Relaxed structures from a DFT study of Sb on Si's site at the stacking fault (4,1) on (0001) in SiC (P63mc); 4H polytype

They can include metastable forms, forms that only their symmetry keeps from distorting, and reference structures, such as a clean host or a free molecule. Many lattices were held, and may come from another functional. Learned potentials proposed many of the starting structures, and made any amorphous part.

A periodic cell with the fault and a point defect at one site (108 C, 1 Sb and 107 Si atoms, charge +1), relaxed in r2SCAN:
216
Lattice="9.2277 -5.3276 0 0 10.6552 0 0 0 22.6585" pbc="T T T"
Si 4.614 -2.665 0.005
Si 7.69 -2.665 0.005
Si 0.001 -0.001 0.005
Si 3.076 -0.001 0.005
Si 6.152 -0.001 0.005
Si 1.538 2.663 0.005
Si 4.615 2.663 0.005
Si 7.691 2.663 0.005
Si 0 5.327 0.005
Si 3.077 5.327 0.005
Si 6.152 5.327 0.005
Si 1.539 7.99 0.005
C 4.615 -2.665 1.895
C 7.691 -2.665 1.895
C 0.001 -0.001 1.896
C 3.077 -0.001 1.896
C 6.153 -0.001 1.895
C 1.539 2.663 1.896
C 4.615 2.663 1.896
C 7.69 2.663 1.896
C 0.001 5.327 1.895
C 3.077 5.327 1.895
C 6.153 5.326 1.895
C 1.539 7.991 1.896
Si 6.153 -3.553 2.515
Si 1.539 -0.889 2.516
Si 4.615 -0.889 2.516
Si 7.691 -0.889 2.515
Si 0.001 1.775 2.516
Si 3.077 1.775 2.516
Si 6.153 1.774 2.515
Si 1.539 4.439 2.516
Si 4.614 4.439 2.515
Si 7.69 4.439 2.516
Si 0.001 7.103 2.515
Si 3.077 7.103 2.515
C 1.539 -0.889 4.403
C 4.616 -0.889 4.404
C 7.691 -0.888 4.402
C 0.001 1.775 4.403
C 3.077 1.775 4.403
C 6.152 1.774 4.403
C 1.539 4.44 4.404
C 4.614 4.439 4.402
C 7.689 4.438 4.404
C 0 7.103 4.402
C 3.077 7.103 4.402
C 6.152 7.102 4.402
Si 7.69 -4.441 5.027
Si 3.077 -1.777 5.027
Si 6.155 -1.778 5.026
Si 1.539 0.887 5.027
Si 4.615 0.887 5.028
Si 7.69 0.887 5.029
Si 6.15 3.55 5.026
Si 0.001 3.551 5.027
Si 3.076 3.551 5.028
Si 1.539 6.218 5.026
Si 4.615 6.215 5.029
Si 0 8.879 5.027
C 3.078 -1.776 6.923
C 6.158 -1.78 6.92
C 1.538 0.888 6.924
C 4.614 0.886 6.924
C 7.69 0.888 6.926
C 6.146 3.548 6.92
C 0.001 3.552 6.923
C 3.075 3.552 6.924
C 9.227 3.552 6.923
C 1.538 6.222 6.92
C 4.614 6.215 6.926
C 7.69 6.214 6.924
Si 6.153 -3.554 7.542
Si 4.623 -0.893 7.53
Si 7.692 -0.889 7.542
Si -0.001 1.776 7.536
Si 3.077 1.776 7.537
Si 6.151 1.774 7.542
Si 1.538 4.449 7.53
Si 4.612 4.439 7.542
Si 7.681 4.434 7.53
Si 0 7.105 7.542
Si 3.077 7.105 7.542
Si 1.538 9.766 7.536
C 1.538 -0.887 9.437
C 4.632 -0.898 9.417
C 7.695 -0.889 9.436
C 0 1.776 9.437
C 3.075 1.776 9.437
C 6.148 1.772 9.436
C 9.226 1.781 9.436
C 4.609 4.438 9.436
C 7.671 4.429 9.417
C 1.538 4.461 9.417
C 3.077 7.108 9.436
C 6.155 7.1 9.436
Si 3.103 -0.016 10.009
Si 1.538 2.696 10.009
Si 9.2 5.312 10.009
Si 7.688 -2.663 10.059
Si 6.16 -0.003 10.055
Si 9.226 0.008 10.055
Si 4.615 2.665 10.059
Si 7.683 2.658 10.055
Si 3.077 5.336 10.055
Si 6.144 5.325 10.055
Si 1.538 7.99 10.059
Si 4.62 7.986 10.055
C 3.219 -0.083 11.895
C 1.538 2.829 11.895
C 9.084 5.245 11.894
C 7.695 -2.667 11.955
C 6.175 -0.009 11.951
C 9.224 0.025 11.95
C 7.67 2.649 11.951
C 4.608 2.661 11.955
C 6.128 5.318 11.951
C 3.079 5.352 11.951
C 1.538 7.998 11.955
C 4.634 7.976 11.95
Si 6.156 -1.778 12.586
Si 9.198 -1.727 12.585
Sb 1.538 0.888 12.581
Si 4.671 0.889 12.585
Si 7.69 0.888 12.583
Si 6.147 3.549 12.586
Si 9.2 3.502 12.586
Si 3.105 3.601 12.585
Si 1.538 6.221 12.586
Si 4.614 6.216 12.583
Si 7.632 6.217 12.585
Si 3.104 8.829 12.585
C 7.69 -4.44 14.472
C 3.076 -1.775 14.472
C 6.151 -1.776 14.472
C 4.613 0.888 14.472
C 7.689 0.888 14.471
C 0 3.552 14.472
C 3.075 3.551 14.472
C 6.151 3.552 14.473
C 1.538 6.216 14.473
C 4.613 6.216 14.471
C 0 8.88 14.472
C 1.538 0.888 14.644
Si 4.616 -0.889 15.113
Si 7.686 -0.884 15.112
Si 6.156 1.778 15.112
Si 9.226 1.771 15.112
Si 1.538 4.443 15.113
Si 4.617 4.443 15.112
Si 7.687 4.438 15.113
Si 3.077 7.099 15.112
Si 6.147 7.105 15.112
Si 9.195 -3.533 15.155
Si 3.108 1.794 15.155
Si 1.538 9.73 15.155
C 6.151 -3.552 16.999
C 9.218 -3.546 17.024
C 4.613 -0.888 17
C 7.689 -0.887 16.999
C 3.086 1.781 17.024
C 6.152 1.776 16.999
C 1.538 4.439 17
C 4.614 4.44 16.999
C 7.69 4.44 17.001
C -0.001 7.103 16.999
C 3.076 7.103 16.999
C 1.538 9.756 17.024
Si 6.152 -1.776 17.635
Si 9.225 -1.769 17.644
Si 1.538 0.888 17.644
Si 4.621 0.886 17.645
Si 7.69 0.888 17.634
Si 9.222 3.547 17.644
Si 3.078 3.559 17.645
Si 6.151 3.552 17.635
Si 1.538 6.216 17.635
Si 4.614 6.215 17.634
Si 7.682 6.214 17.644
Si 3.081 8.874 17.644
C 3.079 -1.777 19.527
C 6.153 -1.777 19.522
C 1.538 0.887 19.527
C 4.616 0.886 19.528
C 7.69 0.887 19.522
C 0 3.554 19.527
C 3.076 3.554 19.528
C 6.151 3.551 19.522
C 9.226 3.55 19.527
C 1.538 6.216 19.522
C 4.614 6.215 19.522
C 7.688 6.213 19.527
Si 6.151 -3.552 20.151
Si 9.227 -3.552 20.152
Si 4.616 -0.89 20.153
Si 7.689 -0.887 20.151
Si 3.077 1.776 20.152
Si 6.153 1.776 20.151
Si 1.538 4.442 20.153
Si 4.615 4.44 20.151
Si 7.688 4.438 20.153
Si 0 7.102 20.151
Si 3.077 7.102 20.151
Si 1.538 9.765 20.152
C 6.152 -3.553 22.033
C 1.539 -0.889 22.033
C 4.615 -0.889 22.034
C 7.69 -0.889 22.033
C 0 1.775 22.033
C 3.077 1.775 22.033
C 6.153 1.775 22.033
C 1.539 4.439 22.034
C 4.615 4.439 22.033
C 7.69 4.438 22.034
C 0.001 7.102 22.033
C 3.077 7.102 22.033

A periodic cell with the fault and a point defect at one site (108 C, 1 Sb and 107 Si atoms, charge +1), relaxed in r2SCAN:
216
Lattice="9.2277 -5.3276 0 0 10.6552 0 0 0 22.6585" pbc="T T T"
Si 4.615 -2.665 -0.002
Si 7.691 -2.665 -0.001
Si 0.001 -0.001 0
Si 3.077 -0.001 -0.001
Si 1.539 2.662 -0.001
Si 4.614 2.662 -0.001
Si 7.691 2.662 -0.001
Si 0.001 5.327 -0.002
Si 6.153 5.327 -0.001
Si 1.539 7.99 -0.001
C 4.615 -2.665 1.892
C 7.69 -2.664 1.893
C 0.001 -0.001 1.894
C 3.077 -0.001 1.893
C 6.152 -0.001 1.889
C 1.539 2.663 1.893
C 4.614 2.663 1.892
C 7.69 2.663 1.893
C 0.001 5.327 1.892
C 3.076 5.327 1.889
C 6.152 5.327 1.893
C 1.539 7.991 1.893
Si 6.152 -3.553 2.51
Si 1.539 -0.889 2.51
Si 4.616 -0.888 2.508
Si 7.689 -0.887 2.508
Si 0.001 1.776 2.51
Si 3.077 1.775 2.51
Si 6.152 1.773 2.508
Si 1.54 4.44 2.508
Si 4.613 4.439 2.508
Si 7.69 4.438 2.51
Si 0.001 7.103 2.51
Si 3.077 7.101 2.508
C 6.151 -3.552 4.401
C 1.54 -0.889 4.403
C 4.617 -0.888 4.397
C 7.688 -0.885 4.397
C 0 1.778 4.403
C 3.075 1.776 4.401
C 6.15 1.772 4.397
C 1.54 4.443 4.397
C 4.61 4.44 4.397
C 7.687 4.439 4.403
C -0.001 7.103 4.401
C 3.077 7.1 4.397
Si 7.688 -4.439 5.021
Si 3.085 -1.781 5.014
Si 6.154 -1.775 5.025
Si 1.539 0.889 5.021
Si 4.613 0.886 5.025
Si 7.688 0.89 5.025
Si 6.142 3.546 5.013
Si 0 3.563 5.014
Si 3.073 3.552 5.025
Si 1.539 6.217 5.025
Si 4.614 6.213 5.025
Si 0 8.878 5.021
C 7.689 -4.439 6.926
C 3.094 -1.786 6.906
C 6.156 -1.776 6.924
C 9.226 -1.753 6.906
C 1.536 0.888 6.926
C 4.609 0.885 6.924
C 7.686 0.893 6.924
C 6.131 3.541 6.905
C 3.069 3.552 6.924
C 9.226 3.553 6.926
C 1.538 6.221 6.924
C 4.616 6.212 6.924
Si 6.149 -3.55 7.544
Si 9.226 -3.519 7.494
Si 1.564 -0.903 7.494
Si 4.621 -0.89 7.541
Si 7.687 -0.879 7.541
Si 3.076 1.777 7.544
Si 6.144 1.771 7.541
Si 9.226 1.775 7.544
Si 1.538 4.449 7.541
Si 4.604 4.438 7.542
Si 7.661 4.424 7.494
Si 3.081 7.098 7.541
C 6.155 -3.554 9.44
C 9.226 -3.387 9.38
C 1.679 -0.97 9.38
C 4.635 -0.896 9.436
C 7.685 -0.862 9.436
C 3.069 1.774 9.44
C 6.13 1.761 9.436
C 9.226 1.783 9.44
C 4.589 4.431 9.436
C 7.545 4.358 9.379
C 1.54 4.465 9.436
C 3.094 7.089 9.436
Sb 9.226 -5.327 10.07
Si 4.617 -2.666 10.072
Si 7.659 -2.614 10.071
Si 3.131 0.002 10.071
Si 6.15 0.001 10.07
Si 9.226 0.006 10.072
Si 7.66 2.615 10.071
Si 1.566 2.713 10.071
Si 4.608 2.662 10.072
Si 3.074 5.328 10.07
Si 6.093 5.33 10.071
Si 1.564 7.942 10.071
C 4.612 -2.663 11.958
C 7.688 -2.663 11.958
C 3.074 0.001 11.958
C 6.15 0.001 11.958
C 9.226 0.001 11.958
C 1.536 2.664 11.958
C 4.613 2.665 11.959
C 7.688 2.665 11.958
C 3.074 5.328 11.959
C 6.151 5.328 11.958
C 1.536 7.993 11.958
C 9.226 -5.327 12.135
Si 7.655 -4.42 12.638
Si 3.077 -1.777 12.594
Si 6.146 -1.772 12.594
Si 9.226 -1.772 12.594
Si 1.569 0.908 12.637
Si 4.617 0.891 12.594
Si 7.688 0.884 12.594
Si 9.226 3.514 12.638
Si 3.079 3.555 12.594
Si 6.148 3.551 12.594
Si 1.537 6.211 12.594
Si 4.608 6.219 12.594
C 7.679 -4.434 14.502
C 3.075 -1.775 14.475
C 6.15 -1.775 14.476
C 1.547 0.894 14.501
C 4.614 0.889 14.476
C 7.69 0.887 14.476
C -0.001 3.552 14.475
C 3.076 3.552 14.476
C 6.151 3.552 14.475
C 1.537 6.215 14.476
C 4.612 6.217 14.476
C -0.001 8.868 14.502
Si 6.142 -3.546 15.125
Si 1.541 -0.89 15.122
Si 4.613 -0.887 15.112
Si 7.688 -0.889 15.112
Si -0.001 1.781 15.122
Si 3.084 1.781 15.124
Si 6.152 1.775 15.112
Si 1.538 4.439 15.112
Si 4.613 4.441 15.112
Si 7.685 4.437 15.122
Si -0.001 7.093 15.125
Si 3.074 7.103 15.112
C 6.149 -3.55 17.006
C 1.539 -0.889 17.005
C 4.614 -0.888 16.999
C 7.689 -0.889 16.999
C 0 1.776 17.005
C 3.079 1.777 17.006
C 6.152 1.775 16.999
C 1.538 4.438 16.999
C 4.614 4.439 16.999
C 7.689 4.439 17.004
C 0 7.099 17.007
C 3.075 7.103 16.999
Si 7.689 -4.44 17.635
Si 3.077 -1.777 17.633
Si 6.151 -1.775 17.634
Si 1.539 0.888 17.635
Si 4.616 0.887 17.634
Si 7.689 0.886 17.634
Si 0 3.552 17.633
Si 3.077 3.553 17.634
Si 6.151 3.551 17.633
Si 1.539 6.213 17.634
Si 4.612 6.215 17.634
Si 0 8.877 17.635
C 7.69 -4.441 19.522
C 3.077 -1.777 19.521
C 6.153 -1.777 19.522
C 1.539 0.887 19.522
C 4.615 0.886 19.521
C 7.69 0.887 19.522
C 0.001 3.551 19.521
C 3.077 3.551 19.522
C 6.152 3.55 19.521
C 1.539 6.214 19.522
C 4.614 6.214 19.521
C 0.001 8.878 19.522
Si 6.152 -3.553 20.145
Si 1.539 -0.889 20.145
Si 4.615 -0.889 20.145
Si 7.691 -0.889 20.145
Si 0.001 1.775 20.146
Si 3.077 1.775 20.145
Si 6.153 1.775 20.145
Si 1.539 4.438 20.145
Si 4.615 4.438 20.145
Si 7.69 4.438 20.146
Si 0.001 7.102 20.145
Si 3.077 7.102 20.145
C 6.153 -3.553 22.03
C 1.539 -0.889 22.03
C 4.615 -0.889 22.03
C 7.691 -0.89 22.029
C 0.001 1.775 22.03
C 3.077 1.775 22.03
C 6.153 1.775 22.03
C 1.539 4.438 22.03
C 4.615 4.438 22.029
C 7.691 4.439 22.03
C 0.001 7.102 22.03
C 3.077 7.103 22.03
Si 6.153 -0.001 22.655
Si 3.077 5.326 22.655

A periodic cell with the fault and a point defect at one site (108 C, 1 Sb and 107 Si atoms, charge +1), relaxed in r2SCAN:
216
Lattice="9.2277 -5.3276 0 0 10.6552 0 0 0 22.6585" pbc="T T T"
Si 7.688 -2.663 0.011
Si 3.076 -0.003 0.012
Si 6.153 -0.001 0.011
Si 9.226 0 0.011
Si 1.537 2.664 0.012
Si 4.616 2.664 0.012
Si 7.692 2.664 0.011
Si 3.076 5.328 0.011
Si 6.154 5.328 0.011
Si 1.538 7.988 0.011
Si 4.614 7.988 0.011
Si 0 10.654 0.011
C 7.69 -2.664 1.899
C 0.001 -0.001 1.899
C 3.077 -0.001 1.9
C 6.153 -0.001 1.898
C 1.538 2.663 1.9
C 4.615 2.663 1.9
C 7.691 2.664 1.899
C 0 5.327 1.899
C 3.077 5.327 1.898
C 6.154 5.327 1.899
C 1.539 7.99 1.899
C 4.614 7.99 1.899
Si 6.152 -3.552 2.523
Si 4.615 -0.889 2.522
Si 7.69 -0.889 2.522
Si 0 1.775 2.522
Si 3.077 1.775 2.522
Si 6.153 1.775 2.522
Si 1.538 4.439 2.522
Si 4.615 4.439 2.522
Si 7.691 4.439 2.523
Si 0.001 7.103 2.523
Si 3.077 7.102 2.522
Si 1.538 9.766 2.522
C 6.153 -3.552 4.407
C 1.539 -0.889 4.406
C 4.615 -0.889 4.406
C 7.691 -0.889 4.407
C 0.001 1.775 4.406
C 3.077 1.775 4.406
C 6.153 1.775 4.406
C 1.539 4.439 4.406
C 4.615 4.439 4.406
C 7.691 4.439 4.407
C 0.001 7.103 4.407
C 3.077 7.103 4.407
Si 7.69 -4.44 5.034
Si 3.077 -1.776 5.033
Si 6.153 -1.777 5.034
Si 1.539 0.887 5.033
Si 4.615 0.887 5.033
Si 7.691 0.887 5.034
Si 0.002 3.551 5.033
Si 3.077 3.551 5.033
Si 6.152 3.551 5.033
Si 1.539 6.215 5.034
Si 4.615 6.215 5.034
Si 0.001 8.878 5.034
C 7.69 -4.441 6.927
C 3.077 -1.775 6.925
C 6.154 -1.777 6.927
C 1.539 0.887 6.926
C 4.615 0.887 6.926
C 7.691 0.887 6.927
C 0.003 3.55 6.925
C 3.077 3.551 6.926
C 6.151 3.55 6.925
C 1.539 6.216 6.927
C 4.615 6.215 6.927
C 0.001 8.879 6.927
Si 6.153 -3.552 7.547
Si 1.539 -0.889 7.544
Si 4.615 -0.889 7.544
Si 7.693 -0.89 7.543
Si 0.001 1.775 7.544
Si 3.077 1.775 7.544
Si 6.153 1.775 7.544
Si 1.539 4.439 7.544
Si 4.615 4.439 7.544
Si 7.688 4.437 7.543
Si 0.001 7.103 7.547
Si 3.077 7.106 7.543
C 6.153 -3.553 9.439
C 1.538 -0.888 9.435
C 4.616 -0.888 9.435
C 7.696 -0.892 9.432
C 0.001 1.774 9.435
C 3.077 1.775 9.436
C 6.153 1.774 9.435
C 1.54 4.44 9.435
C 4.614 4.44 9.435
C 7.685 4.436 9.432
C 0.001 7.103 9.439
C 3.077 7.109 9.432
Si 6.161 -0.005 10.044
Si 3.077 5.337 10.044
Si 9.22 5.322 10.044
Si 4.616 -2.662 10.056
Si 7.692 -2.666 10.056
Si 3.077 -0.001 10.051
Si 1.538 2.664 10.05
Si 4.616 2.664 10.05
Si 7.689 2.662 10.056
Si 0.003 5.327 10.056
Si 6.151 5.326 10.056
Si 1.539 7.993 10.056
C 6.171 -0.011 11.931
C 3.077 5.348 11.931
C 9.21 5.316 11.932
C 4.616 -2.659 11.951
C 7.694 -2.668 11.951
C 3.077 0.001 11.952
C 1.54 2.663 11.951
C 4.614 2.663 11.951
C 7.686 2.66 11.951
C 0.006 5.326 11.951
C 6.147 5.325 11.951
C 1.538 7.996 11.951
Si 1.512 0.872 12.523
Si 4.642 0.872 12.523
Si 3.077 3.582 12.523
Si 3.077 -1.777 12.573
Si 6.159 -1.782 12.569
Si 7.699 0.884 12.569
Si 9.222 3.545 12.569
Si 0 3.552 12.573
Si 6.153 3.551 12.573
Si 1.537 6.224 12.569
Si 4.616 6.224 12.569
Si 7.682 6.212 12.569
C 1.396 0.805 14.407
C 4.757 0.805 14.407
C 3.076 3.716 14.407
C 3.076 -1.768 14.47
C 6.173 -1.792 14.463
C 7.714 0.877 14.463
C 0.007 3.547 14.47
C 6.145 3.547 14.47
C 9.207 3.535 14.463
C 1.535 6.241 14.463
C 4.617 6.241 14.463
C 7.666 6.204 14.463
Si 6.152 -3.553 15.101
Si 9.171 -3.555 15.104
Si 4.645 -0.937 15.104
Si 7.696 -0.892 15.104
Sb 3.076 1.775 15.101
Si 6.209 1.773 15.104
Si 7.684 4.435 15.104
Si 1.512 4.489 15.104
Si 4.64 4.489 15.104
Si 0.001 7.103 15.101
Si 3.076 7.11 15.104
Si 1.508 9.718 15.104
C 6.152 -3.552 16.994
C 1.537 -0.887 16.995
C 4.616 -0.887 16.995
C 7.691 -0.889 16.996
C 0.001 1.773 16.995
C 6.151 1.773 16.995
C 1.54 4.44 16.995
C 4.612 4.439 16.995
C 7.688 4.438 16.996
C 0 7.103 16.994
C 3.076 7.105 16.996
C 3.076 1.775 17.167
Si 6.157 -1.78 17.635
Si 7.695 0.885 17.635
Si 9.223 3.548 17.634
Si -0.001 3.552 17.635
Si 6.153 3.552 17.635
Si 1.537 6.221 17.635
Si 4.614 6.22 17.635
Si 7.684 6.212 17.634
Si 3.076 8.877 17.635
Si 1.505 0.868 17.68
Si 4.647 0.868 17.68
Si 3.076 3.589 17.68
C 3.076 -1.775 19.523
C 6.153 -1.778 19.522
C 1.529 0.882 19.548
C 4.623 0.882 19.548
C 7.691 0.887 19.522
C 0.002 3.55 19.523
C 3.076 3.562 19.548
C 6.15 3.55 19.523
C 1.538 6.216 19.522
C 4.614 6.216 19.522
C 7.689 6.214 19.522
C -0.001 8.878 19.522
Si 6.152 -3.553 20.153
Si 9.22 -3.551 20.162
Si 4.616 -0.896 20.163
Si 7.69 -0.889 20.152
Si 3.076 1.775 20.164
Si 6.159 1.777 20.163
Si 1.533 4.445 20.163
Si 4.619 4.445 20.163
Si 7.69 4.439 20.153
Si 0 7.103 20.152
Si 3.076 7.103 20.152
Si 1.536 9.759 20.163
C 6.152 -3.553 22.034
C 9.225 -3.551 22.039
C 4.614 -0.892 22.039
C 7.69 -0.889 22.033
C 3.076 1.775 22.04
C 6.155 1.776 22.039
C 1.536 4.44 22.039
C 4.617 4.441 22.039
C 7.691 4.439 22.034
C 0 7.103 22.034
C 3.076 7.102 22.033
C 1.538 9.764 22.039

A periodic cell with the fault and a point defect at one site (108 C, 1 Sb and 107 Si atoms, charge +1), relaxed in r2SCAN:
216
Lattice="9.2277 -5.3276 0 0 10.6552 0 0 0 22.6585" pbc="T T T"
C 7.687 -2.662 1.884
C 0 0 1.887
C 3.076 0 1.892
C 6.152 0 1.887
C 9.225 0.001 1.884
C 1.538 2.664 1.892
C 4.614 2.664 1.892
C 7.692 2.666 1.884
C 3.076 5.328 1.887
C 6.155 5.329 1.884
C 1.538 7.988 1.884
C 4.613 7.988 1.884
Si 6.152 -3.552 2.502
Si 9.221 -3.55 2.498
Si 4.615 -0.894 2.497
Si 7.689 -0.887 2.504
Si 3.076 1.776 2.509
Si 6.158 1.778 2.497
Si 1.533 4.444 2.497
Si 4.618 4.445 2.497
Si 7.691 4.44 2.504
Si 0 7.104 2.502
Si 3.076 7.103 2.504
Si 1.536 9.761 2.498
C 6.152 -3.552 4.393
C 9.216 -3.549 4.387
C 4.618 -0.899 4.387
C 7.691 -0.888 4.398
C 3.076 1.776 4.427
C 6.164 1.779 4.387
C 1.53 4.449 4.387
C 4.622 4.449 4.387
C 7.689 4.44 4.398
C 0 7.104 4.393
C 3.076 7.105 4.399
C 1.534 9.756 4.387
Si 3.076 -1.776 5.021
Si 6.158 -1.782 5.023
Si 1.507 0.87 4.982
Si 4.645 0.87 4.981
Si 7.698 0.886 5.023
Si 9.222 3.546 5.023
Si 0 3.552 5.021
Si 3.076 3.587 4.982
Si 6.152 3.552 5.02
Si 1.536 6.224 5.023
Si 4.616 6.224 5.023
Si 7.682 6.214 5.023
C 3.076 -1.769 6.923
C 6.171 -1.793 6.923
C 1.397 0.807 6.872
C 4.755 0.807 6.872
C 7.713 0.881 6.923
C 0.006 3.548 6.923
C 6.146 3.549 6.923
C 9.209 3.535 6.923
C 3.076 3.714 6.872
C 1.533 6.24 6.923
C 4.619 6.24 6.923
C 7.666 6.208 6.923
Si 6.152 -3.552 7.556
Si 9.171 -3.55 7.557
Si 4.641 -0.939 7.557
Si 7.694 -0.89 7.554
Sb 3.076 1.776 7.561
Si 6.209 1.778 7.557
Si 7.686 4.438 7.554
Si 1.508 4.488 7.557
Si 4.644 4.488 7.557
Si 0 7.103 7.556
Si 3.076 7.108 7.554
Si 1.511 9.717 7.557
C 6.152 -3.552 9.444
C 1.539 -0.888 9.443
C 4.614 -0.888 9.443
C 7.69 -0.888 9.441
C 0 1.776 9.443
C 6.152 1.776 9.443
C 1.537 4.439 9.443
C 4.614 4.439 9.443
C 7.69 4.44 9.441
C 0 7.103 9.444
C 3.076 7.103 9.441
C 3.076 1.776 9.623
Si 7.685 -2.661 10.08
Si 3.076 -0.039 10.124
Si 6.154 -0.002 10.078
Si 9.223 0.003 10.08
Si 1.505 2.683 10.125
Si 4.647 2.683 10.124
Si 7.695 2.667 10.08
Si 3.076 5.331 10.079
Si 6.157 5.33 10.08
Si 9.225 5.326 10.078
Si 1.538 7.986 10.08
Si 4.614 7.986 10.08
C 7.689 -2.663 11.962
C 0.001 0 11.961
C 3.076 -0.012 11.988
C 6.151 0 11.961
C 9.226 0 11.962
C 1.528 2.67 11.988
C 4.624 2.67 11.988
C 7.69 2.665 11.962
C 3.076 5.327 11.961
C 6.153 5.328 11.962
C 1.539 7.99 11.962
C 4.613 7.99 11.962
Si 7.69 -4.438 12.593
Si 6.15 -1.776 12.593
Si 9.218 -1.771 12.606
Si 1.534 0.885 12.603
Si 4.618 0.886 12.603
Si 7.689 0.889 12.593
Si 3.076 3.556 12.603
Si 6.161 3.557 12.606
Si 1.537 6.214 12.593
Si 4.615 6.214 12.593
Si 0.001 8.879 12.593
Si 3.076 8.868 12.606
C 7.69 -4.439 14.475
C 6.151 -1.776 14.475
C 9.224 -1.774 14.482
C 1.537 0.887 14.48
C 4.615 0.887 14.48
C 7.689 0.888 14.475
C 3.076 3.553 14.48
C 6.155 3.554 14.483
C 1.538 6.215 14.475
C 4.614 6.215 14.475
C 0.001 8.88 14.475
C 3.076 8.875 14.482
Si 6.152 -3.552 15.108
Si 9.226 -3.551 15.111
Si 4.614 -0.89 15.111
Si 7.687 -0.886 15.111
Si 3.076 1.776 15.111
Si 6.153 1.777 15.111
Si 1.537 4.44 15.111
Si 4.615 4.44 15.111
Si 7.692 4.441 15.111
Si 0 7.103 15.108
Si 3.076 7.1 15.111
Si 1.538 9.766 15.111
C 6.152 -3.552 16.996
C 1.538 -0.888 16.998
C 4.614 -0.888 16.998
C 7.689 -0.887 16.998
C 0 1.776 16.998
C 3.076 1.776 16.998
C 6.152 1.776 16.998
C 1.538 4.44 16.998
C 4.614 4.44 16.998
C 7.691 4.44 16.998
C 0 7.103 16.996
C 3.076 7.102 16.998
Si 7.69 -4.439 17.627
Si 3.076 -1.776 17.626
Si 6.152 -1.776 17.626
Si 1.538 0.888 17.627
Si 4.614 0.888 17.627
Si 7.69 0.888 17.627
Si 0 3.552 17.626
Si 3.076 3.552 17.627
Si 6.152 3.552 17.627
Si 1.538 6.215 17.627
Si 4.614 6.215 17.627
Si 0.001 8.879 17.626
C 7.69 -4.439 19.517
C 3.076 -1.776 19.517
C 6.152 -1.776 19.516
C 1.538 0.888 19.518
C 4.614 0.888 19.517
C 7.69 0.888 19.517
C 0 3.552 19.517
C 3.076 3.552 19.517
C 6.152 3.552 19.517
C 1.538 6.215 19.517
C 4.614 6.215 19.517
C 0.001 8.879 19.517
Si 6.152 -3.552 20.137
Si 1.539 -0.888 20.138
Si 4.614 -0.888 20.138
Si 7.69 -0.888 20.137
Si 0 1.776 20.138
Si 3.076 1.776 20.138
Si 6.152 1.776 20.138
Si 1.538 4.439 20.138
Si 4.614 4.439 20.138
Si 7.691 4.44 20.137
Si 0 7.104 20.137
Si 3.076 7.103 20.137
C 6.152 -3.552 22.023
C 1.538 -0.888 22.026
C 4.613 -0.888 22.026
C 7.689 -0.888 22.023
C 0 1.776 22.026
C 3.076 1.776 22.027
C 6.152 1.776 22.026
C 1.538 4.439 22.026
C 4.614 4.439 22.026
C 7.691 4.44 22.023
C 0 7.104 22.023
C 3.076 7.103 22.023
Si 7.689 -2.663 22.648
Si 0 0 22.65
Si 6.152 0 22.649
Si 9.226 0.001 22.648
Si 7.691 2.665 22.648
Si 3.076 5.328 22.649
Si 6.153 5.328 22.648
Si 1.538 7.99 22.648
Si 4.613 7.99 22.648
Si 3.076 0.001 22.652
Si 1.539 2.664 22.652
Si 4.613 2.664 22.652
